Relaxed point defects in CdAsP (C2)

Each is one defect in a periodic cell, named by the atoms that it adds and removes. Nearby atoms may have rearranged, and its site needn't be the most stable one. Unless it was free, the lattice is the bulk crystal's, which may come from another functional.

Cd in place of one P atom (As16Cd17P15, charge +2, atomic moments summing to 0.6 μB), relaxed in r2SCAN+rVV10:
48
Lattice="0.0733 0 11.0714 0 -11.0815 0 9.1177 -5.5407 -5.5064" pbc="T T T"
As 8.543 -9.268 -4.395
Cd 5.703 -8.042 -2.741
Cd 7.86 -14.156 -2.597
As 5.171 -3.687 -1.099
P 6.32 -12.736 -0.985
As 2.784 -9.312 -0.993
As 7.438 -9.228 -1.039
P 3.993 -7.327 -0.909
P 8.606 -7.221 -0.922
P 1.745 -1.701 -0.939
Cd 2.457 -5.336 -0.586
Cd 0.023 -11.038 0.02
Cd 6.85 -5.515 0.01
Cd 4.574 -11.065 0.124
Cd 9.114 -11.023 0.06
Cd 0.653 -7.513 0.842
P 7.379 -12.775 0.923
P 2.868 -1.787 0.945
P 5.096 -7.216 0.969
As 8.529 -14.812 1.138
As 6.265 -9.23 1.115
As 4.01 -3.81 1.072
As 1.99 -9.674 1.346
Cd 5.701 -13.552 2.751
Cd 3.459 -7.895 2.827
Cd 7.995 -7.935 2.772
Cd 1.179 -2.44 2.779
As 7.578 -14.699 4.432
P 8.487 -12.554 4.386
As 0.68 -9.258 4.543
As 5.199 -9.208 4.477
As 2.901 -3.696 4.471
P 4.059 -12.761 4.588
P 1.737 -7.203 4.612
P 6.368 -7.204 4.636
Cd 4.588 -5.502 5.5
Cd 2.356 -11.07 5.656
Cd 6.846 -10.987 5.659
As 6.297 -14.765 6.51
P 5.155 -12.75 6.482
P 2.853 -7.193 6.504
P 7.468 -7.22 6.531
P 0.58 -1.689 6.483
As 4.014 -9.209 6.625
As 1.733 -3.72 6.625
Cd 1.159 -7.936 8.284
Cd 3.478 -2.424 8.294
As 0.6 -3.672 9.986

Cd in place of one P atom (As16Cd17P15, charge -2, atomic moments summing to 0.5 μB), relaxed in r2SCAN+rVV10:
48
Lattice="0.0733 0 11.0714 0 -11.0815 0 9.1177 -5.5407 -5.5064" pbc="T T T"
As 8.541 -9.256 -4.438
Cd 7.979 -13.799 -2.68
Cd 5.727 -7.976 -2.72
As 2.847 -9.217 -0.998
As 7.495 -9.236 -1.047
As 5.206 -3.677 -1.046
P 6.348 -12.73 -0.949
P 4.054 -7.196 -0.921
P 8.659 -7.222 -0.916
P 1.766 -1.671 -0.926
Cd 0.001 -11.013 0.035
Cd 4.587 -10.996 -0.029
Cd 6.912 -5.491 0.041
Cd 2.43 -5.42 0.351
P 7.436 -12.748 0.945
P 5.199 -7.229 0.941
P 2.9 -12.735 0.961
As 6.319 -9.262 1.106
Cd 0.578 -7.125 1.072
As 4.128 -3.621 1.139
As 8.568 -14.791 1.17
As 1.826 -9.529 1.247
Cd 3.299 -7.706 2.639
Cd 1.197 -2.504 2.744
Cd 5.824 -13.365 2.839
Cd 8.073 -8.108 2.864
As 7.442 -14.832 4.453
P 8.421 -12.722 4.452
As 0.65 -9.307 4.549
As 5.128 -9.23 4.451
As 2.92 -3.718 4.46
P 4.069 -12.78 4.634
P 6.32 -7.235 4.595
P 1.778 -7.278 4.671
Cd 0.052 -5.524 5.455
Cd 2.358 -11.068 5.633
Cd 6.848 -11.02 5.568
Cd 4.584 -5.536 5.586
P 5.154 -12.811 6.532
P 7.451 -7.228 6.476
P 0.606 -1.717 6.506
As 6.286 -14.845 6.624
P 2.868 -7.249 6.569
As 1.748 -3.753 6.614
As 4.056 -9.26 6.664
Cd 3.477 -2.519 8.34
Cd 1.163 -7.907 8.405
As 0.744 -3.733 10.03

As in place of one Cd atom (As17Cd15P16, charge +3), loosely relaxed in r2SCAN+rVV10:
48
Lattice="0.0733 0 11.0714 0 -11.0815 0 9.1177 -5.5407 -5.5064" pbc="T T T"
As 8.568 -9.2 -4.412
Cd 7.971 -13.641 -2.68
Cd 5.647 -8.212 -2.665
As 2.838 -9.345 -1.106
As 7.474 -9.208 -1.022
P 3.899 -7.263 -0.962
As 5.095 -3.679 -1.039
P 6.295 -12.774 -0.933
P 8.582 -7.173 -0.925
P 1.668 -1.653 -0.922
Cd 4.606 -11.036 0.019
Cd 2.213 -5.515 0.031
Cd 6.791 -5.499 0.026
As 0.009 -0.031 0.018
P 7.443 -12.795 0.943
P 5.058 -7.239 0.902
P 2.789 -12.703 0.986
P 0.496 -7.365 0.961
As 8.543 -14.848 1.097
As 1.664 -9.376 1.073
As 6.256 -9.233 1.109
As 3.891 -3.676 1.101
Cd 5.658 -13.26 2.661
Cd 8.03 -7.912 2.719
Cd 1.164 -2.404 2.834
Cd 3.562 -7.714 2.889
As 5.316 -9.227 4.44
As 2.936 -3.72 4.437
As 7.551 -14.946 4.508
As 0.641 -9.304 4.46
P 8.685 -12.917 4.587
P 4.134 -12.817 4.62
P 1.753 -7.263 4.599
P 6.387 -7.157 4.557
Cd 2.395 -11.061 5.524
Cd 0.036 -5.507 5.538
Cd 6.963 -11.072 5.578
Cd 4.566 -5.516 5.609
P 5.281 -12.843 6.49
P 2.895 -7.284 6.475
P 7.52 -7.165 6.468
P 0.611 -1.642 6.454
As 4.103 -9.277 6.577
As 1.721 -3.687 6.574
As 6.352 -3.833 6.676
Cd 1.222 -8.09 8.247
Cd 3.522 -2.627 8.231
As 0.597 -3.658 9.975

As in place of one Cd atom (As17Cd15P16, charge -1), loosely relaxed in r2SCAN+rVV10:
48
Lattice="0.0733 0 11.0714 0 -11.0815 0 9.1177 -5.5407 -5.5064" pbc="T T T"
As 8.559 -9.137 -4.398
As 7.979 -12.92 -3.043
Cd 5.707 -8.072 -2.764
As 2.891 -9.274 -1.1
As 7.448 -9.283 -1.059
P 4.047 -7.249 -0.951
As 5.103 -3.737 -1.028
P 6.175 -12.792 -0.947
P 8.608 -7.272 -0.878
P 1.718 -1.693 -0.924
Cd 4.527 -11.08 0.01
Cd 2.314 -5.512 0.004
Cd 6.848 -5.522 0.022
P 0.607 -7.296 0.826
P 7.383 -12.808 0.887
P 5.135 -7.272 0.952
P 2.817 -1.708 0.983
As 8.556 -14.83 1.058
As 1.745 -9.291 1.052
As 6.273 -9.309 1.09
As 3.957 -3.74 1.148
Cd 5.764 -13.502 2.787
Cd 3.546 -8.156 2.818
Cd 8.018 -8.071 2.787
Cd 1.158 -2.397 2.809
As 0.587 -9.353 4.387
As 7.511 -14.675 4.532
P 8.688 -12.667 4.515
As 5.324 -9.32 4.525
P 1.793 -7.36 4.549
As 2.888 -3.765 4.474
P 4.02 -12.816 4.584
P 6.37 -7.243 4.62
Cd 2.298 -11.045 5.433
Cd 0.038 -5.614 5.367
Cd 4.611 -5.543 5.437
Cd 9.184 -16.543 5.562
Cd 6.983 -11.107 6.184
P 2.889 -7.304 6.446
P 5.001 -12.734 6.504
P 7.462 -7.144 6.529
P 0.607 -1.761 6.516
As 4.054 -9.313 6.629
As 1.697 -3.823 6.624
As 6.472 -14.56 6.746
Cd 1.188 -8.031 8.247
Cd 3.414 -2.54 8.331
As 0.645 -3.71 10.031

As in place of one Cd atom (As17Cd15P16, charge -3), relaxed in r2SCAN+rVV10:
48
Lattice="0.0733 0 11.0714 0 -11.0815 0 9.1177 -5.5407 -5.5064" pbc="T T T"
As 8.539 -9.147 -4.434
Cd 5.713 -7.997 -2.775
As 7.918 -12.668 -2.652
As 2.888 -9.223 -1.08
As 7.431 -9.115 -1.073
As 5.133 -3.682 -1.089
P 1.729 -1.691 -0.974
P 6.199 -12.716 -0.909
P 4.045 -7.198 -0.947
P 8.598 -7.127 -0.9
Cd 9.114 -11.2 -0.725
Cd 4.521 -11.02 0.028
Cd 2.308 -5.509 0.067
Cd 6.834 -5.443 0.063
P 2.805 -12.761 0.941
P 7.4 -12.705 0.929
As 8.57 -14.737 1.044
P 0.657 -7.221 0.987
P 5.114 -7.212 0.966
As 1.753 -9.248 1.095
As 6.283 -9.233 1.054
As 3.988 -3.693 1.082
Cd 5.799 -13.513 2.784
Cd 8.043 -8.055 2.783
Cd 1.13 -2.44 2.784
Cd 3.628 -8.245 2.856
As 0.633 -9.295 4.393
As 2.826 -3.843 4.379
As 7.503 -14.736 4.512
P 3.984 -12.909 4.534
As 5.387 -9.433 4.546
P 1.966 -7.393 4.605
P 6.33 -7.305 4.573
P 8.672 -12.708 4.696
Cd 2.33 -11.063 5.401
Cd 4.604 -5.544 5.621
P 5.002 -12.938 6.442
Cd 6.958 -11.229 6.407
P 2.962 -7.39 6.519
P 7.456 -7.152 6.463
As 1.579 -3.885 6.509
P 0.623 -1.75 6.484
As 6.281 -3.791 6.643
As 4.133 -9.404 6.676
Cd 3.34 -2.654 8.226
Cd 1.152 -7.972 8.314
As 0.655 -3.714 10.009
Cd 0.092 -10.988 11.058

As in place of one Cd atom (As17Cd15P16, charge -2, atomic moments summing to 0.5 μB), relaxed in r2SCAN+rVV10:
48
Lattice="0.0733 0 11.0714 0 -11.0815 0 9.1177 -5.5407 -5.5064" pbc="T T T"
As 8.543 -9.172 -4.437
Cd 5.706 -8.019 -2.776
As 7.946 -12.471 -2.665
As 2.874 -9.24 -1.071
As 7.419 -9.18 -1.082
As 5.15 -3.713 -1.102
P 1.72 -1.71 -0.969
P 6.21 -12.746 -0.919
P 4.039 -7.221 -0.948
P 8.594 -7.186 -0.922
Cd 4.512 -11.041 0.031
Cd 6.855 -5.475 0.049
Cd 2.309 -5.522 0.069
P 7.395 -12.733 0.928
P 2.813 -1.704 0.936
As 8.573 -14.756 1.049
P 0.643 -7.246 0.99
P 5.128 -7.239 0.955
As 1.742 -9.275 1.104
As 6.28 -9.268 1.062
As 4.003 -3.711 1.071
Cd 5.782 -13.512 2.793
Cd 3.608 -8.215 2.835
Cd 8.033 -8.069 2.783
Cd 1.141 -2.468 2.774
As 0.602 -9.261 4.38
As 2.857 -3.82 4.385
As 7.491 -14.745 4.519
P 3.98 -12.87 4.546
As 5.35 -9.396 4.542
P 1.946 -7.373 4.596
P 6.332 -7.288 4.577
P 8.682 -12.732 4.685
Cd 0.041 -5.636 5.008
Cd 2.29 -11.044 5.421
Cd 4.63 -5.519 5.636
Cd 6.939 -11.198 6.206
P 5.011 -12.9 6.45
P 2.954 -7.361 6.506
P 7.456 -7.177 6.468
As 1.625 -3.846 6.52
P 0.597 -1.752 6.471
As 6.315 -14.818 6.674
As 4.1 -9.388 6.672
Cd 1.167 -7.984 8.304
Cd 3.37 -2.61 8.254
As 0.655 -3.737 10.001
Cd 0.081 -11.008 11.06

P in place of one Cd atom (As16Cd15P17, charge +1), relaxed in r2SCAN+rVV10:
48
Lattice="0.0733 0 11.0714 0 -11.0815 0 9.1177 -5.5407 -5.5064" pbc="T T T"
As 8.558 -9.115 -4.436
Cd 7.969 -13.622 -2.728
Cd 5.712 -8.153 -2.707
As 2.876 -9.413 -1.196
As 7.478 -9.204 -1.008
P 3.905 -7.317 -0.972
As 5.129 -3.716 -1.047
P 6.312 -12.791 -0.921
P 8.598 -7.174 -0.902
P 1.823 -1.752 -0.798
Cd 6.821 -5.501 0.016
Cd 4.629 -11.064 0.092
Cd 9.133 -11.034 0.115
Cd 2.205 -5.591 0.051
As 1.516 -9.65 0.863
P 0.515 -7.502 0.895
P 5.053 -7.255 0.896
P 7.406 -12.792 0.976
As 8.561 -14.821 1.092
P 2.926 -12.817 1.08
As 6.278 -9.22 1.138
As 3.991 -3.799 1.131
Cd 5.719 -13.604 2.807
Cd 8.056 -7.749 2.798
Cd 1.165 -2.414 2.824
Cd 3.539 -7.665 2.878
As 7.372 -14.802 4.515
As 0.638 -9.256 4.452
As 5.319 -9.12 4.462
As 2.891 -3.653 4.497
P 8.601 -12.823 4.59
P 4.057 -12.717 4.602
P 1.742 -7.21 4.599
P 6.371 -7.051 4.584
Cd 2.368 -10.999 5.534
Cd 6.945 -11.001 5.553
Cd 4.547 -5.429 5.647
P 7.71 -6.976 6.373
P 5.149 -12.692 6.51
P 2.858 -7.203 6.49
P 0.611 -1.622 6.489
As 4.088 -9.184 6.575
As 1.716 -3.661 6.646
As 6.242 -14.741 6.662
Cd 1.172 -8.055 8.285
Cd 3.519 -2.476 8.315
As 0.664 -3.702 9.998
P 0.175 -0.22 10.589

P in place of one Cd atom (As16Cd15P17, charge +3), relaxed in r2SCAN+rVV10:
48
Lattice="0.0733 0 11.0714 0 -11.0815 0 9.1177 -5.5407 -5.5064" pbc="T T T"
As 8.574 -9.151 -4.41
Cd 7.972 -13.649 -2.682
Cd 5.632 -8.266 -2.637
As 2.825 -9.379 -1.122
As 7.49 -9.207 -1.017
As 5.076 -3.675 -1.029
P 6.296 -12.78 -0.943
P 3.872 -7.288 -0.944
P 8.575 -7.161 -0.92
P 1.604 -1.55 -0.903
Cd 4.626 -11.03 0.004
Cd 2.186 -5.522 0.037
Cd 6.769 -5.499 0.036
P 0.011 -0.06 0.01
P 7.444 -12.807 0.931
P 5.04 -7.235 0.914
P 2.777 -12.657 0.991
As 1.618 -9.478 1.05
P 0.496 -7.424 0.956
As 8.541 -14.863 1.089
As 6.258 -9.218 1.108
As 3.847 -3.646 1.09
Cd 5.639 -13.216 2.632
Cd 8.028 -7.884 2.717
Cd 1.169 -2.375 2.842
Cd 3.576 -7.681 2.918
As 2.935 -3.702 4.442
As 7.595 -15.063 4.515
As 0.64 -9.323 4.453
As 5.358 -9.198 4.459
P 8.675 -12.988 4.586
P 4.153 -12.811 4.617
P 1.75 -7.28 4.611
P 6.403 -7.117 4.561
Cd 2.413 -11.061 5.511
Cd 0.039 -5.516 5.539
Cd 6.995 -11.075 5.569
Cd 4.547 -5.512 5.617
P 5.313 -12.861 6.478
P 2.891 -7.281 6.487
P 7.597 -7.07 6.455
P 0.615 -1.627 6.452
As 4.111 -9.267 6.569
As 1.708 -3.681 6.575
As 6.365 -3.867 6.681
Cd 1.215 -8.103 8.243
Cd 3.534 -2.665 8.209
As 0.603 -3.602 9.976

P in place of one Cd atom (As16Cd15P17, charge -1), loosely relaxed in r2SCAN+rVV10:
48
Lattice="0.0733 0 11.0714 0 -11.0815 0 9.1177 -5.5407 -5.5064" pbc="T T T"
As 8.542 -9.098 -4.392
P 8.116 -12.93 -3.224
Cd 5.685 -8.024 -2.763
As 2.882 -9.286 -1.116
As 7.437 -9.275 -1.069
P 6.211 -12.822 -0.975
As 5.093 -3.746 -1.013
P 4.021 -7.253 -0.929
P 8.593 -7.265 -0.868
P 1.706 -1.7 -0.94
Cd 9.126 -11.161 -0.139
Cd 4.547 -11.108 -0.071
Cd 2.292 -5.503 0.018
Cd 6.827 -5.526 0.046
P 0.566 -7.328 0.769
P 7.363 -12.814 0.892
P 2.805 -12.772 0.97
As 1.722 -9.322 1.024
P 5.108 -7.273 0.973
As 8.54 -14.834 1.071
As 6.249 -9.313 1.073
As 3.937 -3.725 1.165
Cd 5.737 -13.468 2.793
Cd 3.503 -8.216 2.815
Cd 7.998 -8.094 2.77
Cd 1.15 -2.341 2.808
As 0.546 -9.364 4.386
As 7.48 -14.667 4.53
P 8.677 -12.666 4.455
As 5.306 -9.351 4.516
P 1.753 -7.371 4.538
As 2.881 -3.706 4.493
P 4.061 -12.785 4.65
P 6.354 -7.274 4.607
Cd 4.536 -5.603 5.22
Cd 9.16 -16.551 5.485
Cd 2.28 -11.033 5.457
Cd 6.999 -11.094 6.295
P 2.872 -7.295 6.423
P 7.43 -7.113 6.518
P 0.596 -1.759 6.526
P 5.031 -12.736 6.58
As 4.043 -9.298 6.622
As 1.68 -3.827 6.627
As 6.61 -14.499 6.814
Cd 1.193 -8.032 8.225
Cd 3.412 -2.592 8.341
As 0.619 -3.713 10.038

P in place of one Cd atom (As16Cd15P17, charge -3), loosely relaxed in r2SCAN+rVV10:
48
Lattice="0.0733 0 11.0714 0 -11.0815 0 9.1177 -5.5407 -5.5064" pbc="T T T"
As 8.532 -9.154 -4.461
Cd 5.695 -8.004 -2.79
P 7.738 -12.652 -2.473
As 2.878 -9.226 -1.1
As 7.44 -9.109 -1.104
As 5.14 -3.695 -1.116
P 4.031 -7.203 -0.966
P 1.715 -1.71 -0.996
P 6.209 -12.72 -0.904
P 8.602 -7.121 -0.919
Cd 9.087 -11.221 -0.753
Cd 4.515 -11.011 0.002
Cd 2.281 -5.544 0.117
Cd 6.832 -5.451 0.055
P 2.809 -12.77 0.908
P 7.398 -12.721 0.947
P 5.109 -7.229 0.943
As 8.573 -14.75 1.046
As 6.295 -9.238 1.03
P 0.619 -7.25 1.017
As 3.991 -3.704 1.047
As 1.748 -9.26 1.084
Cd 5.785 -13.525 2.779
Cd 3.624 -8.269 2.839
Cd 8.041 -8.054 2.77
Cd 1.13 -2.437 2.755
As 0.611 -9.292 4.377
As 2.831 -3.82 4.36
As 7.503 -14.73 4.499
P 3.983 -12.883 4.519
As 5.386 -9.426 4.518
P 1.937 -7.383 4.561
P 6.32 -7.295 4.552
P 8.668 -12.7 4.708
Cd 2.319 -11.045 5.385
Cd 4.605 -5.526 5.606
P 5.009 -12.925 6.424
P 7.442 -7.16 6.444
P 2.932 -7.354 6.482
As 1.577 -3.866 6.484
P 0.619 -1.733 6.471
Cd 6.981 -11.259 6.585
As 4.111 -9.368 6.633
As 6.286 -3.784 6.634
Cd 3.34 -2.649 8.202
Cd 1.149 -7.943 8.311
As 0.648 -3.741 9.985
Cd 0.083 -10.994 11.047

P in place of one Cd atom (As16Cd15P17, charge +2, atomic moments summing to 0.5 μB), relaxed in r2SCAN+rVV10:
48
Lattice="0.0733 0 11.0714 0 -11.0815 0 9.1177 -5.5407 -5.5064" pbc="T T T"
As 8.572 -9.127 -4.421
Cd 7.967 -13.602 -2.704
Cd 5.663 -8.236 -2.667
As 2.845 -9.398 -1.152
As 5.106 -3.69 -1.052
As 7.488 -9.206 -1.014
P 3.884 -7.303 -0.959
P 6.301 -12.777 -0.927
P 8.592 -7.168 -0.909
P 1.735 -1.68 -0.85
Cd 2.197 -5.556 0.05
Cd 6.799 -5.496 0.013
Cd 4.622 -11.049 0.068
Cd 9.152 -11.038 0.085
P 0.502 -7.445 0.93
P 5.048 -7.238 0.9
P 2.86 -12.75 1.039
P 7.428 -12.796 0.955
As 1.548 -9.564 0.958
As 8.555 -14.837 1.084
As 6.265 -9.215 1.117
As 3.935 -3.732 1.105
Cd 5.701 -13.472 2.731
Cd 8.042 -7.842 2.753
Cd 1.176 -2.407 2.839
Cd 3.559 -7.673 2.892
As 0.64 -9.275 4.445
As 7.416 -14.82 4.486
As 5.348 -9.139 4.456
As 2.919 -3.674 4.483
P 8.645 -12.854 4.587
P 4.103 -12.753 4.602
P 1.75 -7.233 4.599
P 6.41 -7.069 4.573
Cd 2.383 -11.023 5.509
Cd 6.96 -11.018 5.579
Cd 4.557 -5.468 5.646
P 7.677 -7.003 6.418
P 5.214 -12.757 6.499
P 2.875 -7.24 6.486
P 0.614 -1.622 6.475
As 4.1 -9.222 6.561
As 1.72 -3.666 6.622
As 6.3 -14.819 6.67
Cd 1.195 -8.091 8.264
Cd 3.51 -2.5 8.281
As 0.63 -3.667 9.987
P 0.124 -0.116 10.815

P in place of one Cd atom (As16Cd15P17, charge -2, atomic moments summing to 0.5 μB), loosely relaxed in r2SCAN+rVV10:
48
Lattice="0.0733 0 11.0714 0 -11.0815 0 9.1177 -5.5407 -5.5064" pbc="T T T"
As 8.542 -9.181 -4.467
Cd 5.688 -7.999 -2.79
P 7.714 -12.389 -2.469
As 5.17 -3.734 -1.151
As 2.873 -9.24 -1.095
As 7.423 -9.154 -1.111
P 4.022 -7.215 -0.965
P 1.718 -1.714 -0.99
P 6.248 -12.768 -0.897
P 8.6 -7.173 -0.936
Cd 9.141 -11.178 -0.523
Cd 4.528 -11.023 0.004
Cd 2.282 -5.549 0.12
Cd 6.857 -5.477 0.06
P 2.829 -12.779 0.902
P 5.113 -7.237 0.94
P 7.414 -12.745 0.968
As 6.289 -9.25 1.035
P 0.602 -7.269 1.011
As 4.019 -3.704 1.021
As 8.584 -14.774 1.073
As 1.736 -9.275 1.086
Cd 1.143 -2.46 2.74
Cd 5.772 -13.525 2.799
Cd 3.594 -8.249 2.823
Cd 8.034 -8.069 2.775
As 0.587 -9.272 4.388
As 2.842 -3.811 4.364
As 7.498 -14.754 4.497
P 3.966 -12.859 4.521
As 5.35 -9.419 4.505
P 1.916 -7.372 4.566
P 6.322 -7.302 4.561
P 8.665 -12.728 4.695
Cd 2.29 -11.037 5.426
Cd 4.611 -5.53 5.601
Cd 6.941 -11.236 6.314
P 5.008 -12.92 6.416
P 7.444 -7.191 6.449
P 2.924 -7.337 6.478
As 1.611 -3.836 6.501
P 0.594 -1.735 6.462
As 6.293 -14.848 6.633
As 4.09 -9.359 6.631
Cd 3.369 -2.596 8.225
Cd 1.165 -7.948 8.31
As 0.661 -3.75 9.978
Cd 0.074 -11.013 11.063

One interstitial Cd atom (As32Cd33P32, charge +2), relaxed in r2SCAN+rVV10:
97
Lattice="9.081 0 -11.0421 -9.1543 -11.0815 -0.0293 -9.1543 11.0815 -0.0293" pbc="T T T"
Cd -9.174 0.02 -11.089
Cd -4.641 0.034 -11.084
Cd -2.346 5.578 -11.069
Cd -2.376 -5.494 -11.026
Cd 2.212 5.575 -10.988
Cd 4.449 0.028 -10.849
P 0.443 -7.233 -10.166
P -6.375 -1.691 -10.139
P -1.808 -1.703 -10.122
P 2.745 -1.746 -10.128
P 0.486 3.831 -10.125
P 5.061 3.837 -10.083
P -4.099 3.857 -10.147
P -1.818 9.428 -10.148
As -5.231 -3.716 -10.002
As -0.656 -3.724 -10.002
As 3.928 -3.742 -10.009
As -7.527 1.847 -10.031
As -2.951 1.832 -10.011
As 1.64 1.807 -10.009
As -0.676 7.398 -10.005
As 6.202 1.815 -9.943
Cd -1.175 -7.954 -8.289
Cd -3.477 -2.488 -8.31
Cd 1.101 -2.519 -8.309
Cd -8.06 -2.42 -8.33
Cd 3.365 3.046 -8.282
Cd -5.8 3.148 -8.346
Cd -1.194 3.071 -8.322
Cd -3.494 8.606 -8.331
As -4.039 1.83 -6.659
As -4.015 -9.253 -6.624
As -1.737 -3.753 -6.608
As -6.287 -3.679 -6.632
As -8.59 1.842 -6.63
As 0.527 1.795 -6.602
As -6.308 7.36 -6.633
As -1.739 7.371 -6.633
P -2.872 -7.229 -6.487
P -0.548 -1.762 -6.483
P -9.746 -1.688 -6.521
P -5.143 -1.648 -6.487
P -7.407 3.84 -6.453
P -2.88 3.841 -6.508
P 1.683 3.819 -6.476
P -5.161 9.381 -6.51
Cd -2.257 0.031 -5.928
Cd -4.625 -5.508 -5.563
Cd -11.478 0.036 -5.562
Cd -4.597 5.592 -5.583
Cd -0.028 5.579 -5.598
Cd -6.938 0.026 -5.547
Cd 2.266 0.029 -5.526
Cd -9.166 5.565 -5.504
P -6.359 -7.241 -4.614
P -8.654 -1.698 -4.616
P -4.05 -1.715 -4.569
P 0.524 -1.692 -4.573
P -10.926 3.85 -4.615
P -1.757 3.839 -4.624
P -4.057 9.382 -4.611
As -5.198 -9.258 -4.483
As -7.503 -3.718 -4.516
As -2.888 -3.734 -4.455
As -9.772 1.827 -4.492
As -5.174 1.778 -4.501
P -6.293 3.845 -4.55
As -7.467 7.371 -4.481
As -2.901 7.363 -4.482
As -0.668 1.793 -4.442
Cd -3.236 0.348 -2.903
Cd -8.017 -8.033 -2.801
Cd -5.789 -2.557 -2.793
Cd -1.103 -2.591 -2.766
Cd -10.331 -2.457 -2.8
Cd -12.602 3.064 -2.81
Cd -8.031 3.053 -2.786
Cd -3.452 3.554 -2.77
Cd -5.717 8.622 -2.787
As -13.147 -3.725 -1.11
As -8.585 -3.722 -1.115
As -3.999 -3.734 -1.123
As -15.428 1.821 -1.127
As -10.854 1.825 -1.11
As -6.246 1.799 -1.116
As -8.537 7.356 -1.074
P -9.743 -7.228 -1.032
P -11.996 -1.705 -0.977
P -7.43 -1.703 -0.986
P -2.85 -1.706 -0.988
As -1.695 1.79 -1.031
P -14.281 3.844 -1.007
P -9.698 3.843 -0.979
P -7.394 9.38 -0.972
P -5.148 3.837 -0.922
Cd -6.877 -5.513 -0.08
Cd -9.164 0.027 -0.031
